Relaxed structures from a DFT study of an O vacancy near the interface of Al2O3 on As-terminated In0.5Ga0.5As(001)

They can include metastable forms and reference structures, such as a clean host or a free molecule. Learned potentials proposed many of the starting structures, and made any amorphous part.

A reaction's end (Al58As56Ga24H5In24O80, charge +1), relaxed in r2SCAN:
247
Lattice="11.849 0 0 0 11.7451 0 -0.5169 -0.4714 31.2563" pbc="T T T"
As 0.935 0.719 0.219
As 4.126 4.687 0.205
As 7.945 2.057 0.279
As 8.114 7.715 0.258
As 10.631 4.784 0.401
H 5.236 5.702 0.428
As 0.652 6.458 0.513
As 3.477 9.325 0.627
As 9.594 9.673 0.653
In 11.795 2.718 1.576
In 5.788 8.688 1.568
Ga 2.643 11.432 1.603
In 5.701 2.907 1.7
Ga 8.516 11.713 1.768
Ga 2.612 5.675 1.914
Ga 8.99 5.9 1.853
In 11.677 8.57 1.895
As 4.09 1.264 3.015
As 10.078 1.349 3.122
As 7.374 4.383 3.113
As 4.173 7.156 3.187
As 7.244 10.134 3.225
As 1.407 4.076 3.308
As 1.385 10.096 3.297
As 10.12 7.239 3.514
Ga 8.675 2.796 4.576
In 5.638 11.626 4.644
Ga 2.836 2.678 4.68
In 5.702 5.678 4.693
Ga 2.791 8.604 4.672
In 11.578 11.572 4.671
In 11.704 5.603 4.779
Ga 8.642 8.703 4.771
As 1.411 1.245 6.128
As 7.309 1.323 6.076
As 4.102 10.117 6.143
As 4.16 4.157 6.162
As 10.008 4.187 6.16
As 1.44 7.147 6.163
As 7.28 7.176 6.165
As 10.029 10.132 6.203
In 5.753 2.726 7.646
In 11.66 2.727 7.583
Ga 2.783 5.658 7.583
Ga 8.663 5.701 7.608
In 11.651 8.608 7.617
In 5.696 8.655 7.617
Ga 2.739 11.544 7.635
Ga 8.651 11.61 7.585
As 10.045 1.278 9.047
As 1.394 4.224 9.042
As 4.125 7.126 9.046
As 4.128 1.265 9.106
As 7.318 4.237 9.105
As 10.03 7.154 9.094
As 1.388 10.072 9.112
As 7.303 10.133 9.057
Ga 8.714 2.749 10.506
Ga 2.758 2.782 10.512
In 11.625 5.643 10.533
Ga 2.77 8.559 10.519
Ga 8.642 8.658 10.524
In 11.609 11.553 10.541
In 5.689 5.695 10.562
In 5.731 11.548 10.586
As 1.361 1.341 11.945
As 7.357 1.321 12.001
As 10.059 4.149 12.026
As 1.399 7.089 11.987
As 7.273 7.186 12.009
As 4.163 9.987 11.985
As 9.988 10.117 12.019
As 4.103 4.223 12.054
Ga 2.76 -0.195 13.242
Ga 8.634 5.65 13.366
In 11.605 8.565 13.357
Ga 8.678 -0.111 13.52
In 5.783 2.789 13.475
Ga 2.716 5.662 13.539
In -0.18 2.731 13.563
In 5.728 8.598 13.613
As 4.191 1.14 14.71
As 1.299 10.202 14.651
As 10.031 7.041 14.784
As 7.289 4.331 14.985
As 7.377 10.16 15.004
As 10.092 1.3 15.119
As 1.412 4.144 15.119
As 4.006 7.149 15.061
Ga 2.657 8.923 16.198
Ga 2.887 2.436 16.288
Ga 8.888 8.628 16.266
Ga 8.652 2.872 16.435
In 11.527 5.664 16.429
In 5.564 11.462 16.442
In -0.194 11.363 16.476
In 5.581 5.644 16.567
As 0.693 7.888 17.449
As 7.147 7.508 17.6
H 8.388 0.301 17.749
As 2.005 0.515 17.773
As 7.281 1.335 17.791
As 4.524 3.464 17.765
As 10.63 9.395 17.91
As 3.651 10.369 17.931
As 9.946 4.444 18.162
H 1.121 7.666 18.888
Al 8.44 6.153 19.162
Al 2.884 4.011 19.337
O 9.589 -0.137 19.735
O 1.286 4.714 19.699
Al -0.274 3.807 19.867
O -0.022 2.016 19.96
O 6.889 5.889 20.043
Al 6.881 7.957 20.01
Al 1.551 1.102 20.105
O 6.883 9.734 20.138
Al 7.469 1.811 20.219
O 4.562 0.428 20.275
O 3.683 5.292 20.35
O 8.778 7.557 20.39
Al 10.357 1.15 20.533
O 2.699 2.537 20.489
Al 8.343 10.728 20.503
Al 4.454 2.06 20.638
O 9.111 2.458 20.58
O 6.078 2.849 20.69
Al 5.308 5.856 20.727
Al 5.667 10.961 20.734
O 7.172 0.238 21.03
Al 2.044 5.911 20.963
O 5.342 7.622 21.003
O 1.215 -0.046 21.338
O 2.604 7.565 21.396
O 11.038 4.008 21.578
O 0.356 6.461 21.601
Al 9.923 8.287 21.596
O -0.246 8.981 21.814
O 9.15 9.896 21.843
Al 4.072 8.426 22.007
O 4.743 10.124 22.046
Al 9.228 3.516 22.079
O 10.522 0.747 22.279
O 5.656 5.078 22.349
O 4.326 2.631 22.435
Al 6.09 3.28 22.447
O 1.976 4.805 22.427
Al 1.09 7.904 22.399
Al 0.708 10.458 22.393
Al 0.165 5.051 22.627
O 7.736 2.578 22.654
Al 2.691 3.262 22.805
Al 8.322 5.856 22.907
O 9.533 7.205 22.996
O 2.004 9.43 23.032
H 5.054 5.31 23.076
Al 9.763 10.867 23.203
O 1.205 2.497 23.325
Al 11.388 1.86 23.362
Al 4.807 11.021 23.626
O 10.077 3.007 23.698
O 4.162 7.756 23.69
O 5.9 0.8 23.772
O 11.441 10.75 23.828
O 8.506 0.055 24.013
Al 7.503 1.497 24.026
O 3.543 0.542 24.148
O 7.199 7.092 24.079
O 1.259 7.335 24.091
O 6.063 3.249 24.286
O -0.37 5.176 24.338
O 6.168 10.043 24.383
Al 4.633 1.97 24.467
O 9.092 9.486 24.489
O 3.244 3.357 24.613
O 8.392 4.93 24.562
Al 8.895 7.765 24.591
Al 2.627 8.585 24.581
Al 5.525 7.286 24.724
O 3.803 9.991 24.875
O -0.019 1.404 25.027
Al 10.02 4.268 24.966
Al 7.757 10.48 24.971
Al 6.737 4.649 25.149
Al 1.509 2.411 25.242
O 5.177 5.556 25.171
Al 0.844 6.115 25.328
Al -0.121 -0.284 25.422
Al 3.038 -0.273 25.7
O 7.9 1.702 25.822
Al 3.665 4.671 25.812
O 2.509 5.925 25.926
O 1.381 10.755 25.943
O 9.608 7.059 25.966
Al 5.364 9.883 26.02
O 2.475 1.338 26.294
O 4.957 1.99 26.268
O 0.984 3.71 26.264
O 5.418 8.114 26.295
O 2.279 8.455 26.333
O 10.326 0.044 26.506
O 9.909 3.433 26.508
Al 9.529 1.665 26.648
O 7.157 10.293 26.607
Al 6.56 2.33 26.811
O 6.771 4.098 26.786
O 0.331 6.735 26.909
O 4.448 11.147 26.89
Al 10.623 7.581 27.263
O 11.184 9.276 27.29
O 3.563 3.891 27.442
Al 1.174 9.574 27.359
Al 2.177 6.995 27.487
Al 3.518 2.07 27.553
Al 1.123 3.682 28.001
Al 5.253 7.63 28.033
Al 10.659 10.843 28.029
O 3.879 6.538 28.229
Al 7.723 10.031 28.279
O 9.396 1.923 28.42
Al 9.726 3.697 28.372
Al 6.78 4.851 28.382
O 6.625 6.587 28.417
O 8.427 8.475 28.386
O 0.507 11.161 28.374
O 6.922 2.037 28.471
O 1.89 2.162 28.633
O -0.462 4.119 28.719
O 1.716 5.325 28.697
O 1.805 8.457 28.669
Al 4.778 11.244 28.659
O 8.491 4.916 28.765
O 10.372 6.771 28.843
O 4.736 9.169 28.757
O 9.078 11.12 28.756
O 4.479 1.362 28.907
Al 3.654 4.911 28.986
O 6.57 11.183 29.025
Al 8.467 6.867 29.102
O 3.011 11.05 29.196
Al 8.017 0.807 29.255
O 5.445 4.116 29.253
Al 1.588 0.479 29.369
Al -0.055 5.755 29.366
Al 3.1 9.281 29.587
Al 5.681 2.371 29.745
H 9.508 9.413 30.484

A reaction's end (Al58As56Ga24H5In24O80, charge +1), relaxed in HSE06:
247
Lattice="11.849 0 0 0 11.7451 0 -0.5169 -0.4714 31.2563" pbc="T T T"
As 0.907 0.713 0.229
As 4.146 4.709 0.219
As 7.962 2.067 0.271
As 8.117 7.747 0.273
As 10.649 4.816 0.399
H 5.252 5.734 0.418
As 0.656 6.485 0.508
As 3.453 9.322 0.648
As 9.597 9.689 0.657
In 11.804 2.742 1.564
In 5.787 8.72 1.555
Ga 2.645 11.455 1.599
In 5.713 2.922 1.693
Ga 8.525 -0.007 1.767
Ga 2.621 5.71 1.907
Ga 9.002 5.919 1.853
In 11.69 8.597 1.886
As 4.105 1.286 3.005
As 10.095 1.375 3.112
As 7.383 4.4 3.101
As 4.193 7.185 3.176
As 7.249 10.157 3.21
As 1.413 4.103 3.291
As 1.391 10.12 3.294
As 10.139 7.265 3.502
Ga 8.693 2.821 4.568
In 5.655 11.655 4.634
Ga 2.85 2.709 4.666
In 5.721 5.707 4.678
Ga 2.808 8.631 4.664
In 11.594 11.603 4.661
In 11.722 5.633 4.765
Ga 8.657 8.731 4.758
As 1.425 1.276 6.115
As 7.322 1.351 6.064
As 4.182 4.189 6.145
As 10.032 4.217 6.147
As 7.295 7.204 6.149
As 4.125 10.147 6.131
As 1.453 7.175 6.151
As 10.05 10.162 6.188
Ga 8.672 -0.103 7.572
In 5.774 2.763 7.629
In 11.684 2.761 7.569
Ga 2.805 5.692 7.57
Ga 8.687 5.735 7.593
In 11.673 8.643 7.601
In 5.721 8.688 7.602
Ga 2.763 11.579 7.621
As 10.074 1.312 9.032
As 1.415 4.258 9.028
As 4.153 7.163 9.031
As 7.325 10.164 9.042
As 4.156 1.303 9.088
As 7.338 4.272 9.087
As 10.059 7.19 9.077
As 1.407 10.108 9.094
In 11.638 -0.153 10.525
Ga 2.788 2.822 10.498
Ga 8.742 2.788 10.487
In 5.717 5.734 10.543
In 11.653 5.683 10.514
Ga 2.797 8.601 10.503
Ga 8.673 8.694 10.51
In 5.761 -0.155 10.563
As 1.385 1.382 11.929
As 7.382 1.362 11.98
As 10.095 4.188 12.006
As 4.142 4.263 12.037
As 1.423 7.128 11.966
As 7.3 7.222 11.991
As 4.199 10.035 11.964
As 10.025 10.156 12.003
Ga 2.799 -0.142 13.225
Ga 8.666 5.685 13.348
In -0.21 8.605 13.34
Ga 8.712 -0.064 13.497
In -0.146 2.775 13.545
In 5.822 2.832 13.46
Ga 2.748 5.703 13.516
In 5.762 8.644 13.582
As 1.344 10.239 14.623
As 4.22 1.206 14.702
As 10.068 7.077 14.763
As 7.327 4.368 14.977
As 4.046 7.197 15.026
As 7.402 10.208 14.973
As 10.133 1.34 15.1
As 1.446 4.188 15.097
Ga 8.927 8.683 16.225
Ga 2.701 8.964 16.176
Ga 2.934 2.51 16.297
In 5.597 -0.231 16.404
Ga 8.706 2.917 16.431
In -0.272 5.713 16.401
In -0.139 11.405 16.433
In 5.606 5.694 16.532
As 0.728 7.938 17.41
As 7.163 7.562 17.542
H 8.421 0.334 17.75
As 2.051 0.552 17.747
As 7.313 1.371 17.768
As 4.581 3.545 17.76
As 10.678 9.446 17.857
As 3.7 10.426 17.901
As 10.031 4.483 18.158
H 1.139 7.702 18.849
Al 8.496 6.219 19.06
Al 3.011 4.013 19.432
O 9.625 -0.175 19.744
O 1.406 4.715 19.776
O 0.014 2.026 19.939
Al -0.185 3.823 19.884
O 6.965 5.942 19.982
Al 6.888 7.938 19.966
Al 1.578 1.087 20.092
O 6.879 9.716 20.136
Al 7.469 1.795 20.196
O 8.817 7.605 20.29
O 4.551 0.404 20.382
Al 10.406 1.124 20.507
O 9.124 2.415 20.549
O 2.756 2.497 20.493
Al 8.348 10.712 20.481
O 3.836 5.201 20.574
O 6.096 2.816 20.747
Al 4.478 2.028 20.77
Al 5.675 10.93 20.76
Al 5.499 5.783 20.899
O 7.183 0.221 21.002
Al 2.137 5.876 21.066
O 5.433 7.567 21.092
O 1.126 -0.079 21.284
O 2.637 7.556 21.423
O 11.072 3.976 21.593
O 0.396 6.429 21.618
Al 9.843 8.254 21.602
O -0.315 8.92 21.848
O 9.12 9.887 21.846
H 8.739 4.872 21.871
Al 4.129 8.364 22.041
Al 9.343 3.309 22.096
O 4.751 10.076 22.067
O 10.506 0.835 22.28
O 6.27 5.131 22.42
Al 1.083 7.894 22.395
Al 0.639 10.435 22.367
O 4.358 2.725 22.492
Al 6.16 3.33 22.496
O 1.979 4.807 22.528
O 7.794 2.58 22.701
Al 0.172 5.04 22.655
Al 2.723 3.296 22.912
O 9.242 7.135 22.914
Al 7.888 5.886 22.956
O 1.932 9.439 23.032
Al 9.704 10.817 23.23
Al 11.428 1.861 23.386
O 1.243 2.479 23.358
Al 4.781 11.006 23.634
O 5.879 0.783 23.746
O 10.132 3.036 23.727
O 4.103 7.746 23.735
O 11.386 10.763 23.808
O 8.469 0.023 24.03
Al 7.471 1.479 24.045
O 1.228 7.347 24.096
O 3.537 0.54 24.169
O 7.082 7.084 24.221
O 6.082 3.173 24.334
O 11.444 5.212 24.346
O 8.299 4.88 24.443
O 6.128 10.05 24.409
Al 4.64 1.95 24.503
O 9.04 9.433 24.477
Al 8.811 7.709 24.584
Al 2.573 8.601 24.581
O 3.239 3.321 24.687
Al 5.391 7.202 24.803
O 3.763 9.986 24.876
O -0.007 1.381 25.036
Al 9.961 4.331 24.955
Al 7.72 10.447 24.985
Al 6.664 4.624 25.154
Al 1.516 2.376 25.279
O 5.112 5.5 25.296
Al 0.804 6.155 25.338
Al -0.144 -0.301 25.414
Al 3.02 -0.293 25.716
O 7.888 1.67 25.831
Al 3.6 4.645 25.874
O 9.603 6.996 25.918
O 1.352 10.732 25.934
O 2.45 5.906 25.955
Al 5.329 9.854 26.028
O 2.467 1.299 26.334
O 4.947 1.971 26.305
O 0.973 3.662 26.291
O 5.334 8.098 26.333
O 2.232 8.438 26.333
O 10.312 0.051 26.497
O 9.85 3.463 26.486
Al 9.516 1.677 26.638
O 7.132 10.239 26.616
Al 6.558 2.325 26.814
O 6.803 4.088 26.792
O 0.286 6.74 26.925
O 4.426 11.113 26.905
Al 10.56 7.571 27.259
O 11.14 9.266 27.269
Al 1.134 9.552 27.355
O 3.514 3.86 27.491
Al 2.136 6.984 27.503
Al 3.501 2.039 27.591
Al 1.109 3.657 28.021
Al 10.637 10.837 28.01
Al 5.204 7.615 28.068
O 3.835 6.52 28.255
Al 7.714 10.002 28.279
O 9.382 1.928 28.402
Al 9.695 3.704 28.358
Al 6.756 4.851 28.385
O 6.589 6.586 28.445
O 8.441 8.446 28.355
O 0.481 11.131 28.374
O 6.909 2.008 28.468
O 1.868 2.134 28.66
O 11.358 4.102 28.712
O 1.679 5.306 28.716
O 1.775 8.45 28.67
O 9.061 11.107 28.74
Al 4.761 11.211 28.673
O 8.462 4.915 28.782
O 10.339 6.751 28.839
O 4.704 9.154 28.796
O 4.469 1.331 28.935
Al 3.619 4.896 29.012
O 6.56 11.149 29.028
Al 8.447 6.858 29.124
Al 8.002 0.786 29.245
O 5.433 4.092 29.247
O 2.987 11.037 29.206
Al 1.559 0.452 29.376
Al -0.089 5.737 29.362
Al 3.06 9.274 29.601
Al 5.679 2.352 29.74
H 9.501 9.432 30.485

A reaction's end (Al58As56Ga24H5In24O80, charge +1), relaxed in HSE06:
247
Lattice="11.849 0 0 0 11.7451 0 -0.5169 -0.4714 31.2563" pbc="T T T"
As 0.907 0.721 0.223
As 4.138 4.724 0.221
As 7.954 2.07 0.265
As 8.107 7.744 0.27
As 10.635 4.819 0.406
H 5.243 5.748 0.431
As 0.64 6.488 0.514
As 3.443 9.321 0.634
As 9.583 9.689 0.657
In 11.794 2.744 1.563
In 5.774 8.721 1.553
Ga 2.636 11.452 1.594
In 5.7 2.927 1.683
Ga 8.511 -0.006 1.76
Ga 2.607 5.715 1.908
Ga 8.988 5.923 1.857
In 11.671 8.6 1.887
As 4.091 1.291 3.003
As 10.078 1.377 3.112
As 7.366 4.401 3.103
As 4.176 7.19 3.181
As 7.232 10.163 3.211
As 1.398 4.107 3.294
As 1.376 10.122 3.293
As 10.121 7.271 3.509
Ga 8.674 2.821 4.568
In 5.635 11.656 4.633
Ga 2.832 2.71 4.666
In 5.701 5.706 4.678
Ga 2.787 8.634 4.667
In 11.574 11.603 4.66
In 11.701 5.633 4.766
Ga 8.634 8.735 4.761
As 1.403 1.278 6.118
As 7.3 1.353 6.069
As 4.16 4.191 6.15
As 4.102 10.152 6.136
As 10.01 4.219 6.151
As 1.43 7.177 6.156
As 7.271 7.205 6.155
As 10.028 10.166 6.193
Ga 8.647 -0.102 7.577
In 5.749 2.763 7.633
In 11.658 2.76 7.572
Ga 2.78 5.691 7.573
Ga 8.661 5.733 7.597
In 11.647 8.643 7.604
In 5.694 8.688 7.604
Ga 2.736 11.58 7.626
As 10.047 1.314 9.041
As 1.387 4.257 9.034
As 4.124 7.165 9.037
As 7.295 10.166 9.049
As 4.129 1.304 9.097
As 7.314 4.268 9.097
As 10.029 7.191 9.084
As 1.378 10.109 9.101
In 11.608 -0.154 10.533
Ga 2.758 2.82 10.505
Ga 8.71 2.779 10.502
In 5.692 5.737 10.544
In 11.62 5.679 10.516
Ga 2.764 8.6 10.508
Ga 8.642 8.696 10.516
In 5.731 -0.156 10.571
As 1.355 1.38 11.941
As 7.355 1.347 12.005
As 10.06 4.188 12.017
As 4.118 4.264 12.038
As 1.381 7.131 11.972
As 7.267 7.227 12.003
As 4.165 10.032 11.974
As 9.989 10.159 12.015
Ga 2.765 -0.15 13.236
Ga 8.63 5.686 13.355
In 11.595 8.605 13.351
Ga 8.678 -0.084 13.533
In 5.791 2.83 13.465
Ga 2.714 5.703 13.503
In -0.191 2.764 13.553
In 5.731 8.652 13.595
As 1.292 10.243 14.637
As 4.198 1.193 14.704
As 10.023 7.08 14.783
As 7.296 4.371 14.988
As 3.993 7.215 15.021
As 7.358 10.196 15.034
As 10.087 1.34 15.127
As 1.419 4.186 15.076
Ga 2.662 8.988 16.19
Ga 2.888 2.5 16.272
Ga 8.888 8.666 16.275
In -0.271 5.722 16.381
In 5.578 -0.182 16.461
Ga 8.66 2.917 16.465
In 5.491 5.638 16.487
In -0.187 11.406 16.46
As 0.698 7.942 17.429
As 7.066 7.471 17.589
As 2.007 0.563 17.743
As 4.561 3.505 17.719
H 8.393 0.37 17.813
As 7.286 1.409 17.862
As 10.638 9.433 17.897
As 3.656 10.446 17.914
As 10.063 4.499 18.141
H 1.105 7.684 18.864
Al 8.526 6.214 19.022
Al 3.02 4.02 19.397
O 9.662 -0.074 19.731
O 1.435 4.751 19.742
Al -0.158 3.876 19.893
Al 6.947 8.156 19.898
O 0.031 2.079 19.959
O 7.115 5.394 19.972
O 6.918 9.88 20.043
Al 1.576 1.119 20.09
Al 7.484 1.889 20.332
O 8.705 7.595 20.31
O 4.548 0.428 20.408
O 2.765 2.517 20.449
Al 10.412 1.217 20.543
O 3.868 5.222 20.507
Al 8.395 10.832 20.48
O 9.152 2.508 20.58
H 7.657 4.967 20.701
Al 4.451 2.044 20.815
O 6.038 2.864 20.762
Al 5.717 11.014 20.786
Al 5.535 5.732 20.856
Al 2.18 5.904 21.035
O 5.578 7.529 20.958
O 7.214 0.288 21.076
O 1.167 -0.053 21.282
O 2.722 7.58 21.387
O 11.109 4.058 21.58
O 0.461 6.478 21.569
Al 9.847 8.283 21.6
O -0.297 8.949 21.807
O 9.128 9.921 21.807
Al 4.241 8.339 21.986
O 4.837 10.057 22.042
Al 9.27 3.577 22.071
O 10.54 0.794 22.284
O 6.206 5.167 22.418
Al 1.131 7.939 22.351
Al 0.646 10.469 22.358
O 4.326 2.735 22.521
Al 6.131 3.373 22.523
O 2.011 4.845 22.504
O 7.752 2.578 22.641
Al 0.2 5.113 22.64
Al 8.045 5.797 22.896
O 9.328 7.169 22.913
Al 2.712 3.341 22.964
O 1.943 9.466 23.012
Al 9.728 10.849 23.208
Al 11.398 1.906 23.368
O 1.228 2.52 23.37
Al 4.8 11.011 23.627
O 5.883 0.799 23.736
O 10.104 3.068 23.684
O 4.173 7.76 23.682
O 11.4 10.744 23.81
O 8.484 0.043 24.013
Al 7.485 1.497 24.012
O 1.277 7.349 24.046
O 3.547 0.542 24.158
O 7.128 7.083 24.192
O 6.083 3.202 24.344
O -0.376 5.232 24.338
O 9.049 9.451 24.446
O 6.149 10.069 24.402
Al 4.641 1.959 24.499
O 8.324 4.903 24.514
Al 2.605 8.612 24.542
Al 8.827 7.721 24.561
O 3.24 3.343 24.71
Al 5.45 7.215 24.772
Al 9.986 4.332 24.943
O 3.782 9.99 24.855
O -0.032 1.393 25.016
Al 7.744 10.464 24.974
Al 6.682 4.659 25.163
Al 1.493 2.383 25.288
O 5.128 5.529 25.301
Al 0.82 6.194 25.316
Al -0.142 -0.292 25.4
Al 3.028 -0.287 25.702
O 7.897 1.685 25.809
Al 3.625 4.669 25.882
O 2.453 5.909 25.948
O 9.62 7.038 25.912
O 1.359 10.749 25.924
Al 5.351 9.863 26.019
O 2.468 1.305 26.323
O 4.95 1.968 26.299
O 0.958 3.655 26.31
O 5.356 8.107 26.313
O 2.241 8.446 26.296
O 10.319 0.054 26.493
O 9.876 3.463 26.477
Al 9.525 1.682 26.62
O 7.152 10.254 26.607
Al 6.564 2.333 26.794
O 6.79 4.094 26.798
O 0.302 6.764 26.909
O 4.431 11.112 26.893
Al 10.576 7.586 27.252
O 11.154 9.28 27.269
Al 1.145 9.562 27.332
O 3.528 3.871 27.492
Al 2.147 6.999 27.481
Al 3.505 2.049 27.578
Al 1.106 3.659 28.032
Al 5.216 7.62 28.046
Al 10.65 10.85 28.007
O 3.841 6.527 28.239
Al 9.7 3.709 28.338
Al 7.724 10.012 28.273
O 9.383 1.933 28.388
Al 6.759 4.853 28.388
O 6.596 6.589 28.44
O 8.442 8.456 28.365
O 0.495 11.143 28.369
O 6.912 2.014 28.452
O 1.796 8.464 28.644
O 1.879 2.14 28.661
O 11.357 4.105 28.728
O 1.681 5.31 28.72
O 9.072 11.115 28.741
Al 4.771 11.221 28.661
O 8.47 4.92 28.774
O 10.35 6.759 28.83
O 4.717 9.156 28.783
O 4.473 1.338 28.922
Al 3.619 4.907 29.009
O 6.568 11.159 29.018
Al 8.453 6.861 29.111
Al 8.01 0.797 29.23
O 3.002 11.044 29.207
O 5.438 4.1 29.261
Al 1.572 0.458 29.372
Al -0.086 5.742 29.365
Al 3.075 9.28 29.587
Al 5.685 2.355 29.724
H 9.484 9.434 30.486
